Relaxed structures from a DFT study of a vacancy of O next to interstitial H in HfZrO4 (Pc)

They can include metastable forms and reference structures, such as a clean host or a free molecule. Learned potentials proposed many of the starting structures, and made any amorphous part.

A periodic cell (HHf24O95Zr24, charge -1), relaxed in HSE06:
144
Lattice="-5.2703 -10.0914 5.0721 -5.2277 5.0457 -10.1443 5.2845 -5.0457 -10.1443" pbc="T T T"
Zr -0.128 -1.16 -17.796
O -1.357 -4.846 -16.471
O -1.365 0.195 -16.539
O -0.663 -2.17 -15.926
Hf -4.958 -8.86 -15.201
Hf -2.398 -6.192 -15.212
Hf 0.234 -3.851 -15.186
Hf -2.409 -1.157 -15.23
O -1.167 0.183 -13.981
O -3.793 -5.224 -13.944
O -1.169 -4.859 -13.944
O -3.786 -0.179 -13.94
O -4.508 -7.909 -13.357
O -1.895 -7.223 -13.408
O -4.526 -2.874 -13.401
O 0.75 -2.889 -13.38
O -1.895 -2.175 -13.415
Zr -5.388 -6.22 -12.661
Zr -0.128 -6.236 -12.682
Zr -2.752 -3.859 -12.673
Zr -0.117 -1.195 -12.702
Zr -2.782 1.207 -12.675
Zr -2.737 -8.916 -12.641
Zr 2.57 -3.98 -12.587
H 4.433 -4.263 -11.721
O -4.016 -10.281 -11.404
O -1.38 -9.925 -11.38
O -4.011 -5.226 -11.397
O 1.197 -5.24 -11.358
O -1.394 -4.864 -11.401
O -4.012 -0.184 -11.398
O -1.375 0.186 -11.423
O -0.697 -7.249 -10.865
O -3.317 -2.849 -10.87
O -5.949 -2.185 -10.862
O -0.671 -2.183 -10.874
O -3.309 -7.909 -10.84
O -5.94 -7.224 -10.842
O 2.035 -2.941 -10.784
O -3.318 2.174 -10.836
Hf -5.052 -8.921 -10.152
Hf 2.741 -6.254 -10.188
Hf -2.425 -1.162 -10.154
Hf -2.415 -11.301 -10.096
Hf 0.195 -8.937 -10.139
Hf -2.422 -6.22 -10.133
Hf -5.055 -3.866 -10.136
Hf 0.191 -3.863 -10.129
Hf -5.058 1.181 -10.133
O 4.057 -4.847 -9.034
O -3.808 -10.272 -8.877
O -1.174 -9.91 -8.859
O -3.803 -5.222 -8.874
O 1.423 -5.223 -8.853
O -6.425 -4.864 -8.868
O -1.18 -4.863 -8.874
O -3.809 -0.175 -8.878
O -6.433 0.184 -8.871
O -1.187 0.187 -8.888
O -1.911 -2.175 -8.359
O -1.877 -12.268 -8.296
O -4.539 -7.922 -8.33
O 0.723 -7.901 -8.347
O -7.168 -7.209 -8.322
O -1.908 -7.218 -8.324
O 3.349 -7.207 -8.297
O -4.535 -2.863 -8.34
O 0.713 -2.856 -8.336
O -7.15 -2.179 -8.337
O -4.536 2.185 -8.326
Zr -0.143 -11.289 -7.583
Zr -2.762 -8.913 -7.604
Zr 2.492 -8.893 -7.597
Zr -5.389 -6.233 -7.601
Zr -0.132 -6.218 -7.589
Zr -8.016 -3.872 -7.612
Zr -2.765 -3.858 -7.6
Zr 2.469 -3.855 -7.623
Zr -5.391 -1.177 -7.595
Zr -0.147 -1.171 -7.608
Zr -2.77 1.184 -7.596
O -4.011 -10.308 -6.334
O 1.251 -10.258 -6.329
O -1.397 -9.883 -6.322
O -9.232 -5.259 -6.281
O -4.021 -5.238 -6.333
O 1.225 -5.21 -6.313
O -6.635 -4.853 -6.325
O -1.406 -4.863 -6.328
O -4.023 -0.174 -6.329
O -1.394 0.183 -6.336
O -3.339 -7.914 -5.797
O 1.917 -7.889 -5.786
O -5.963 -7.237 -5.79
O -0.704 -7.238 -5.788
O -3.354 -2.857 -5.818
O 1.924 -2.855 -5.78
O -8.556 -2.835 -5.808
O -5.954 -2.176 -5.784
O -0.714 -2.197 -5.841
O -3.322 2.178 -5.776
O -0.637 -12.167 -5.677
Hf -2.428 -11.268 -5.054
Hf -5.068 -8.93 -5.084
Hf 0.185 -8.924 -5.067
Hf -7.692 -6.22 -5.064
Hf -2.437 -6.231 -5.073
Hf -5.074 -3.875 -5.071
Hf -2.444 -1.185 -5.071
Hf 0.176 -3.832 -5.024
O -3.826 -10.27 -3.807
O -1.2 -9.899 -3.791
O -9.067 -5.209 -3.784
O -3.822 -5.238 -3.815
O -6.447 -4.873 -3.793
O -1.185 -4.914 -3.809
O -3.834 -0.238 -3.79
O -1.227 0.166 -3.809
O -1.9 -2.291 -3.379
O -4.558 -7.922 -3.273
O -1.929 -7.232 -3.258
O -4.564 -2.891 -3.258
O -1.932 -12.245 -3.216
O -7.185 -7.222 -3.248
O 0.686 -2.858 -3.23
Zr -2.782 -3.882 -2.558
Zr -2.787 -8.91 -2.526
Zr -5.411 -6.246 -2.522
Zr -0.148 -6.235 -2.527
Zr -0.267 -1.116 -2.41
O -4.042 -10.28 -1.257
O -4.042 -5.26 -1.257
O -1.407 -4.849 -1.256
O -1.413 -9.902 -1.246
O -3.348 -7.904 -0.729
O -5.974 -7.248 -0.715
O -3.362 -2.899 -0.747
O -0.733 -2.139 -0.647
Hf -2.467 -11.263 0.017
Hf -5.078 -8.928 0.024
Hf -2.461 -6.221 0.008
O -3.825 -10.232 1.266
O -3.83 -5.212 1.269
O -4.527 -7.878 1.78

A periodic cell (HHf24O95Zr24, charge -2, net moment 1 μB), relaxed in HSE06:
144
Lattice="-5.2703 -10.0914 5.0721 -5.2277 5.0457 -10.1443 5.2845 -5.0457 -10.1443" pbc="T T T"
Zr -0.119 -1.192 -17.752
O -1.343 -4.829 -16.499
O -1.333 0.205 -16.471
O -0.66 -2.155 -15.915
O -3.192 -2.954 -15.609
Hf -2.398 -6.191 -15.24
Hf 0.193 -3.882 -15.246
Hf -2.387 -1.151 -15.166
O -1.178 -4.854 -13.96
O -3.814 -5.259 -13.929
O -3.807 -0.183 -13.92
O -1.163 0.191 -13.936
O -4.536 -7.925 -13.384
O -1.895 -7.217 -13.41
O 0.72 -2.875 -13.409
O -4.569 -2.905 -13.303
O -1.9 -2.13 -13.309
Zr -2.763 -8.889 -12.686
Zr -5.38 -6.206 -12.679
Zr -0.132 -6.216 -12.687
Zr -2.786 -3.859 -12.696
Zr 2.495 -3.855 -12.67
Zr -2.765 1.181 -12.658
Zr -0.119 -1.198 -12.649
O -3.993 -10.28 -11.404
O -1.378 -9.915 -11.435
O -4.003 -5.231 -11.389
O 1.233 -5.238 -11.401
O -1.384 -4.865 -11.429
O 3.861 -4.871 -11.399
O -4.018 -0.19 -11.389
O -1.381 0.19 -11.388
O -3.311 -7.907 -10.855
O -0.697 -7.244 -10.897
O 1.93 -2.864 -10.869
O -3.31 2.192 -10.865
O -5.94 -7.221 -10.839
O -3.304 -2.869 -10.83
O -5.96 -2.187 -10.842
O -0.668 -2.186 -10.816
Hf 0.18 -8.955 -10.231
Hf -2.439 -11.272 -10.148
Hf -5.043 -8.914 -10.146
Hf -2.396 -6.203 -10.127
Hf 2.816 -6.24 -10.126
Hf -5.047 -3.859 -10.13
Hf 0.184 -3.911 -10.101
Hf -2.414 -1.186 -10.129
Hf -5.066 1.164 -10.131
O -3.815 -10.283 -8.874
O -1.203 -9.898 -8.92
O -3.816 -5.256 -8.867
O 1.473 -5.219 -8.87
O -6.437 -4.862 -8.877
O -1.225 -4.853 -8.902
O 4.086 -4.861 -8.876
O -3.769 -0.171 -8.871
O -6.366 0.099 -8.942
O -1.162 0.183 -8.868
H 0.84 -7.774 -8.732
O 3.37 -7.214 -8.352
O -1.914 -12.26 -8.34
O -4.527 -7.921 -8.323
O -1.848 -7.278 -8.343
O -7.167 -7.22 -8.321
O -4.53 -2.876 -8.327
O 0.725 -2.873 -8.317
O -7.186 -2.17 -8.316
O -1.905 -2.164 -8.303
O -4.526 2.169 -8.329
Zr -0.138 -11.2 -7.598
Zr -2.76 -8.919 -7.608
Zr -5.392 -6.225 -7.609
Zr -2.726 -3.899 -7.614
Zr 2.49 -3.889 -7.594
Zr -8.034 -3.847 -7.588
Zr -5.402 -1.157 -7.615
Zr -0.129 -1.185 -7.592
Zr -2.754 1.178 -7.603
Zr 2.22 -8.732 -7.478
Zr -0.025 -6.502 -7.478
O 1.285 -10.403 -6.283
O -4.029 -10.273 -6.319
O -1.432 -9.952 -6.328
O 1.302 -5.255 -6.282
O -9.289 -5.237 -6.33
O -4.015 -5.226 -6.34
O -6.647 -4.867 -6.344
O -1.369 -4.855 -6.32
O -4.006 -0.194 -6.338
O -1.384 0.19 -6.325
O -0.709 -12.29 -5.786
O -3.309 -7.899 -5.791
O -5.948 -7.227 -5.784
O -8.563 -2.9 -5.752
O -3.316 -2.867 -5.774
O 1.922 -2.855 -5.785
O -5.96 -2.184 -5.801
O -0.691 -2.182 -5.774
O -3.336 2.18 -5.797
O -0.683 -7.156 -5.571
Hf 0.182 -13.956 -5.066
Hf -5.061 -8.917 -5.068
Hf 0.196 -8.923 -5.119
Hf -7.701 -6.212 -5.077
Hf -2.443 -6.193 -5.058
Hf -5.066 -3.857 -5.085
Hf 0.188 -3.899 -5.084
Hf -2.437 -1.175 -5.073
Hf -2.45 -11.289 -5.048
O -3.825 -10.274 -3.792
O -1.217 -9.906 -3.807
O -9.076 -5.233 -3.803
O -3.841 -5.22 -3.811
O -6.453 -4.862 -3.823
O -1.207 -4.837 -3.794
O -3.829 -0.177 -3.812
O -1.193 0.19 -3.799
O -4.555 -7.921 -3.262
O -7.178 -7.221 -3.275
O -4.561 -2.868 -3.275
O 0.703 -2.866 -3.263
O -1.932 -2.161 -3.261
O -1.92 -12.275 -3.246
O -1.977 -7.179 -3.201
Zr -5.416 -6.235 -2.56
Zr -2.772 -8.902 -2.519
Zr -0.175 -6.24 -2.522
Zr -2.778 -3.859 -2.549
Zr -0.162 -1.186 -2.528
O -1.408 -9.909 -1.257
O -4.039 -5.251 -1.281
O -1.427 -4.856 -1.269
O -4.032 -10.267 -1.247
O -3.36 -2.866 -0.766
O -3.344 -7.898 -0.693
O -5.983 -7.231 -0.735
O -0.721 -2.199 -0.729
Hf -2.454 -11.267 0.011
Hf -5.075 -8.896 0.019
Hf -2.452 -6.187 0.037
O -3.837 -10.259 1.278
O -3.887 -5.124 1.26
O -4.568 -7.876 1.817

A periodic cell (HHf24O95Zr24, charge -3), relaxed in HSE06:
144
Lattice="-5.2703 -10.0914 5.0721 -5.2277 5.0457 -10.1443 5.2845 -5.0457 -10.1443" pbc="T T T"
Zr -0.148 -1.205 -17.764
O -1.312 -4.864 -16.492
O -1.343 0.189 -16.495
O -0.724 -2.211 -15.984
O -3.095 -3.18 -15.318
Hf -2.4 -6.194 -15.234
Hf 0.19 -3.892 -15.25
Hf -2.487 -1.218 -15.239
O -1.169 -4.878 -13.959
O -1.187 0.18 -13.968
O -3.846 -5.334 -13.905
O -3.839 -0.214 -13.912
O -4.553 -7.958 -13.362
O -1.897 -7.233 -13.398
O 0.71 -2.865 -13.426
O -1.906 -2.11 -13.275
O -4.62 -2.949 -13.227
Zr -2.768 -8.899 -12.675
Zr -5.381 -6.219 -12.667
Zr -0.132 -6.222 -12.675
Zr -2.794 -3.854 -12.747
Zr 2.488 -3.846 -12.672
Zr -0.139 -1.187 -12.665
Zr -2.77 1.155 -12.676
O -4.004 -10.299 -11.403
O -1.375 -9.91 -11.421
O -3.999 -5.24 -11.381
O 1.225 -5.224 -11.406
O -1.392 -4.867 -11.444
O 3.863 -4.866 -11.408
O -4.032 -0.178 -11.379
O -1.381 0.197 -11.397
O -0.685 -7.236 -10.873
O 1.933 -2.858 -10.877
O -3.3 2.188 -10.866
O -3.307 -7.917 -10.84
O -5.942 -7.233 -10.83
O -3.298 -2.868 -10.83
O -5.969 -2.194 -10.827
O -0.657 -2.174 -10.807
Hf 0.204 -8.947 -10.194
Hf -2.439 -11.272 -10.144
Hf -5.055 -8.936 -10.15
Hf 2.829 -6.252 -10.134
Hf -2.383 -6.2 -10.117
Hf -5.036 -3.864 -10.144
Hf 0.177 -3.906 -10.103
Hf -2.414 -1.19 -10.133
Hf -5.075 1.189 -10.111
O -3.814 -10.278 -8.878
O -1.187 -9.9 -8.909
O -3.819 -5.276 -8.858
O 1.483 -5.221 -8.869
O -6.431 -4.86 -8.871
O 4.075 -4.884 -8.884
O -1.256 -4.799 -8.92
O -3.742 -0.169 -8.865
O -6.303 0.036 -8.948
O -1.148 0.192 -8.876
H 0.92 -7.756 -8.688
O 3.495 -7.353 -8.537
O -1.914 -12.255 -8.336
O -4.522 -7.927 -8.317
O -1.792 -7.275 -8.321
O -7.165 -7.226 -8.313
O -4.522 -2.89 -8.335
O 0.724 -2.865 -8.326
O -7.188 -2.179 -8.293
O -1.908 -2.146 -8.292
O -4.482 2.177 -8.333
Zr -0.117 -11.191 -7.591
Zr -2.746 -8.902 -7.615
Zr -5.39 -6.229 -7.609
Zr -8.029 -3.852 -7.578
Zr -2.721 -3.905 -7.616
Zr 2.482 -3.883 -7.586
Zr -5.378 -1.182 -7.606
Zr -0.126 -1.178 -7.601
Zr -2.742 1.18 -7.609
Zr 0.089 -6.526 -7.397
Zr 2.28 -8.658 -7.347
O 1.288 -10.418 -6.277
O -4.025 -10.267 -6.324
O -1.422 -9.945 -6.33
O -9.293 -5.236 -6.332
O -4.019 -5.225 -6.334
O -6.651 -4.877 -6.339
O -1.394 -4.841 -6.296
O -3.993 -0.193 -6.336
O -1.377 0.202 -6.329
O 1.245 -5.152 -6.247
O -0.705 -12.289 -5.782
O -3.283 -7.895 -5.789
O -5.933 -7.226 -5.776
O -3.328 -2.853 -5.779
O 1.915 -2.822 -5.788
O -5.969 -2.206 -5.795
O -0.697 -2.161 -5.782
O -3.345 2.184 -5.791
O -8.567 -2.909 -5.738
O -0.629 -7.131 -5.493
Hf 0.181 -13.961 -5.06
Hf -2.449 -11.283 -5.056
Hf -5.05 -8.916 -5.072
Hf 0.202 -8.939 -5.078
Hf -7.7 -6.223 -5.074
Hf -5.065 -3.863 -5.08
Hf 0.156 -3.863 -5.057
Hf -2.441 -1.165 -5.082
Hf -2.432 -6.187 -5.049
O -3.821 -10.271 -3.794
O -1.233 -9.916 -3.799
O -9.078 -5.243 -3.806
O -3.838 -5.222 -3.803
O -6.451 -4.864 -3.816
O -1.22 -4.827 -3.771
O -3.829 -0.176 -3.812
O -1.197 0.202 -3.806
O -1.921 -12.287 -3.255
O -4.551 -7.919 -3.26
O -7.162 -7.218 -3.271
O -4.561 -2.87 -3.278
O 0.719 -2.856 -3.268
O -1.928 -2.164 -3.288
O -1.989 -7.172 -3.187
Zr -5.411 -6.228 -2.551
Zr -2.77 -8.899 -2.512
Zr -0.186 -6.243 -2.502
Zr -2.779 -3.854 -2.543
Zr -0.162 -1.174 -2.544
O -1.407 -9.917 -1.252
O -4.046 -5.244 -1.261
O -1.443 -4.857 -1.251
O -4.033 -10.254 -1.249
O -3.375 -2.848 -0.793
O -0.711 -2.206 -0.807
O -3.344 -7.889 -0.686
O -5.985 -7.23 -0.733
Hf -2.451 -11.266 0.02
Hf -5.071 -8.889 0.015
Hf -2.453 -6.177 0.071
O -3.835 -10.249 1.276
O -3.854 -5.073 1.29
O -4.563 -7.864 1.815

A periodic cell (HHf24O95Zr24, charge -1), relaxed in DD-r2SCAN (20.5% exact exchange):
144
Lattice="-5.2573 -10.0683 5.0593 -5.2122 5.0342 -10.1186 5.2723 -5.0342 -10.1186" pbc="T T T"
Zr -0.12 -1.157 -17.751
O -1.347 0.199 -16.497
O -1.34 -4.831 -16.429
O -0.653 -2.161 -15.871
Hf -4.943 -8.839 -15.16
Hf -2.388 -6.176 -15.174
Hf -2.399 -1.153 -15.192
Hf 0.238 -3.846 -15.147
O -3.788 -5.22 -13.912
O -1.17 -4.841 -13.911
O -3.781 -0.187 -13.909
O -1.169 0.191 -13.948
O -1.895 -7.196 -13.364
O -4.519 -2.88 -13.357
O -1.895 -2.159 -13.371
O -4.502 -7.904 -13.309
O 0.745 -2.895 -13.334
Zr -0.124 -6.22 -12.65
Zr -0.112 -1.192 -12.67
Zr -2.725 -8.897 -12.609
Zr -5.37 -6.203 -12.631
Zr 2.57 -3.973 -12.551
Zr -2.741 -3.852 -12.642
Zr -2.769 1.2 -12.645
H 4.43 -4.233 -11.69
O -3.992 -10.264 -11.374
O -1.365 -9.9 -11.352
O -3.99 -5.219 -11.368
O -1.381 -4.85 -11.372
O -3.99 -0.188 -11.37
O -1.36 0.189 -11.394
O 1.199 -5.228 -11.33
O -3.294 -7.896 -10.799
O -5.918 -7.203 -10.801
O -0.69 -7.23 -10.826
O -3.303 -2.847 -10.83
O -5.927 -2.176 -10.822
O -0.663 -2.174 -10.834
O -3.303 2.166 -10.798
O 2.036 -2.936 -10.742
Hf 2.736 -6.237 -10.162
Hf -2.407 -11.273 -10.072
Hf -5.037 -8.903 -10.127
Hf 0.198 -8.919 -10.114
Hf -2.414 -6.205 -10.108
Hf -5.04 -3.86 -10.111
Hf 0.192 -3.856 -10.104
Hf -2.416 -1.157 -10.13
Hf -5.042 1.176 -10.109
O 4.04 -4.827 -9.015
O -3.803 -10.256 -8.858
O -3.799 -5.218 -8.855
O -1.182 -4.845 -8.855
O -3.804 -0.183 -8.86
O -6.421 0.192 -8.852
O -1.189 0.194 -8.869
O -1.176 -9.88 -8.841
O 1.414 -5.218 -8.835
O -6.414 -4.845 -8.85
O -1.877 -12.23 -8.264
O -4.533 -7.916 -8.299
O 0.717 -7.894 -8.317
O -7.155 -7.182 -8.29
O -1.909 -7.19 -8.293
O 3.335 -7.178 -8.265
O -4.528 -2.868 -8.309
O 0.705 -2.861 -8.305
O -7.136 -2.163 -8.306
O -1.911 -2.16 -8.329
O -4.529 2.168 -8.295
Zr -0.138 -11.26 -7.565
Zr -2.752 -8.895 -7.586
Zr 2.491 -8.874 -7.578
Zr -5.372 -6.218 -7.583
Zr -0.128 -6.204 -7.571
Zr -7.993 -3.865 -7.594
Zr -2.754 -3.85 -7.581
Zr 2.468 -3.85 -7.608
Zr -5.373 -1.173 -7.577
Zr -0.143 -1.167 -7.591
Zr -2.759 1.18 -7.578
O -3.99 -10.288 -6.318
O 1.259 -10.238 -6.314
O -1.382 -9.856 -6.307
O -9.202 -5.247 -6.266
O -4.001 -5.23 -6.317
O 1.234 -5.202 -6.299
O -6.609 -4.839 -6.31
O -1.391 -4.848 -6.311
O -4.001 -0.178 -6.313
O -1.379 0.186 -6.32
O -3.325 -7.9 -5.77
O 1.918 -7.876 -5.758
O -5.941 -7.216 -5.763
O -0.696 -7.218 -5.761
O -3.341 -2.854 -5.792
O 1.925 -2.854 -5.753
O -8.529 -2.831 -5.781
O -5.933 -2.168 -5.757
O -0.706 -2.189 -5.818
O -3.308 2.169 -5.75
O -0.625 -12.129 -5.643
Hf -5.053 -8.911 -5.072
Hf 0.186 -8.906 -5.055
Hf -7.67 -6.204 -5.052
Hf -2.429 -6.215 -5.061
Hf -5.059 -3.868 -5.059
Hf -2.435 -1.181 -5.059
Hf -2.42 -11.239 -5.042
Hf 0.177 -3.827 -5.015
O -3.822 -10.254 -3.801
O -1.204 -9.867 -3.785
O -9.048 -5.203 -3.778
O -3.818 -5.234 -3.809
O -6.435 -4.854 -3.787
O -1.187 -4.897 -3.803
O -3.827 -0.245 -3.784
O -1.225 0.171 -3.801
O -1.898 -2.28 -3.365
O -4.553 -7.916 -3.255
O -1.934 -12.205 -3.197
O -7.172 -7.194 -3.231
O -1.931 -7.204 -3.239
O -4.558 -2.896 -3.24
O 0.678 -2.863 -3.212
Zr -2.772 -3.877 -2.552
Zr -2.777 -8.892 -2.521
Zr -5.394 -6.231 -2.517
Zr -0.145 -6.219 -2.522
Zr -0.263 -1.117 -2.406
O -4.022 -10.261 -1.254
O -4.022 -5.252 -1.254
O -1.394 -4.835 -1.253
O -1.4 -9.876 -1.244
O -3.334 -7.891 -0.715
O -5.954 -7.229 -0.702
O -3.348 -2.895 -0.736
O -0.726 -2.132 -0.632
Hf -2.461 -11.236 0.016
Hf -5.064 -8.91 0.023
Hf -2.454 -6.206 0.008
O -3.824 -10.219 1.262
O -3.827 -5.208 1.263
O -4.519 -7.868 1.781

A periodic cell (HHf24O95Zr24, charge -2, net moment 1 μB), relaxed in DD-r2SCAN (20.5% exact exchange):
144
Lattice="-5.2573 -10.0683 5.0593 -5.2122 5.0342 -10.1186 5.2723 -5.0342 -10.1186" pbc="T T T"
Zr -0.114 -1.189 -17.714
O -1.332 -4.816 -16.463
O -1.318 0.205 -16.436
O -0.652 -2.15 -15.87
O -3.173 -2.958 -15.555
Hf -2.391 -6.179 -15.209
Hf 0.195 -3.877 -15.214
Hf -2.377 -1.151 -15.132
O -3.809 -5.257 -13.906
O -1.179 -4.838 -13.935
O -3.802 -0.193 -13.894
O -1.164 0.195 -13.91
O -1.895 -7.192 -13.374
O 0.713 -2.881 -13.372
O -4.53 -7.92 -13.347
O -4.565 -2.915 -13.26
O -1.901 -2.115 -13.267
Zr -2.752 -8.872 -12.662
Zr -5.362 -6.193 -12.654
Zr -0.128 -6.203 -12.663
Zr -2.774 -3.854 -12.673
Zr 2.492 -3.85 -12.645
Zr -0.114 -1.195 -12.623
Zr -2.755 1.175 -12.633
O -3.972 -10.262 -11.382
O -1.365 -9.893 -11.414
O -3.981 -5.225 -11.368
O 1.242 -5.231 -11.379
O -1.368 -4.852 -11.407
O 3.863 -4.857 -11.378
O -3.998 -0.196 -11.367
O -1.367 0.192 -11.366
O -0.692 -7.227 -10.868
O -3.297 -7.895 -10.821
O -5.919 -7.203 -10.804
O -3.289 -2.87 -10.796
O 1.93 -2.862 -10.836
O -5.939 -2.178 -10.806
O -0.66 -2.178 -10.78
O -3.297 2.18 -10.831
Hf 0.183 -8.938 -10.216
Hf -2.43 -11.246 -10.13
Hf -5.028 -8.898 -10.127
Hf -2.388 -6.189 -10.108
Hf 2.812 -6.225 -10.111
Hf -5.032 -3.854 -10.113
Hf 0.185 -3.906 -10.082
Hf -2.408 -1.183 -10.111
Hf -5.053 1.157 -10.112
O -3.81 -10.268 -8.861
O -1.201 -9.869 -8.905
O -3.814 -5.254 -8.855
O 1.463 -5.218 -8.856
O -6.428 -4.844 -8.864
O -1.231 -4.832 -8.893
O 4.068 -4.844 -8.864
O -3.769 -0.18 -8.859
O -6.362 0.112 -8.924
O -1.167 0.189 -8.856
H 0.825 -7.773 -8.721
O -1.914 -12.223 -8.316
O -4.521 -7.916 -8.297
O -1.848 -7.25 -8.317
O -7.155 -7.195 -8.297
O 3.36 -7.191 -8.333
O -4.526 -2.881 -8.302
O 0.717 -2.88 -8.292
O -7.176 -2.155 -8.291
O -1.908 -2.148 -8.277
O -4.519 2.152 -8.305
Zr -0.137 -11.182 -7.588
Zr -2.749 -8.901 -7.596
Zr -5.376 -6.211 -7.598
Zr -2.716 -3.893 -7.602
Zr 2.485 -3.885 -7.583
Zr -8.009 -3.843 -7.578
Zr -5.389 -1.153 -7.604
Zr -0.127 -1.183 -7.581
Zr -2.746 1.171 -7.592
Zr 2.221 -8.716 -7.464
Zr -0.012 -6.497 -7.461
O 1.286 -10.383 -6.277
O -4.01 -10.254 -6.309
O -1.421 -9.929 -6.318
O -9.254 -5.231 -6.322
O -3.996 -5.219 -6.331
O 1.31 -5.25 -6.272
O -6.62 -4.854 -6.334
O -1.356 -4.845 -6.313
O -3.987 -0.199 -6.329
O -1.371 0.191 -6.317
O -0.704 -12.261 -5.766
O -3.295 -7.886 -5.769
O -5.928 -7.208 -5.762
O -3.303 -2.867 -5.752
O 1.922 -2.855 -5.765
O -5.94 -2.176 -5.781
O -0.685 -2.175 -5.754
O -3.322 2.17 -5.776
O -8.537 -2.899 -5.732
O -0.672 -7.134 -5.541
Hf 0.183 -13.929 -5.061
Hf -5.047 -8.9 -5.062
Hf 0.196 -8.906 -5.11
Hf -7.68 -6.198 -5.071
Hf -2.435 -6.178 -5.053
Hf -5.053 -3.853 -5.08
Hf 0.188 -3.894 -5.079
Hf -2.43 -1.172 -5.068
Hf -2.443 -11.261 -5.043
O -3.822 -10.26 -3.792
O -1.222 -9.878 -3.807
O -9.059 -5.23 -3.804
O -3.838 -5.218 -3.813
O -6.444 -4.845 -3.823
O -1.211 -4.82 -3.795
O -3.825 -0.186 -3.813
O -1.198 0.195 -3.8
O -7.166 -7.196 -3.263
O -4.557 -2.876 -3.263
O 0.694 -2.873 -3.252
O -1.934 -2.147 -3.25
O -1.922 -12.238 -3.234
O -4.55 -7.917 -3.249
O -1.981 -7.152 -3.187
Zr -5.4 -6.221 -2.562
Zr -2.769 -3.854 -2.552
Zr -2.763 -8.884 -2.52
Zr -0.173 -6.227 -2.525
Zr -0.159 -1.183 -2.531
O -4.013 -10.249 -1.251
O -1.395 -9.884 -1.26
O -4.019 -5.245 -1.286
O -1.413 -4.842 -1.273
O -3.347 -2.864 -0.763
O -3.332 -7.887 -0.684
O -5.962 -7.212 -0.726
O -0.714 -2.191 -0.724
Hf -2.448 -11.241 0.003
Hf -5.063 -8.882 0.009
Hf -2.448 -6.171 0.029
O -3.885 -5.122 1.248
O -3.835 -10.246 1.263
O -4.565 -7.874 1.816
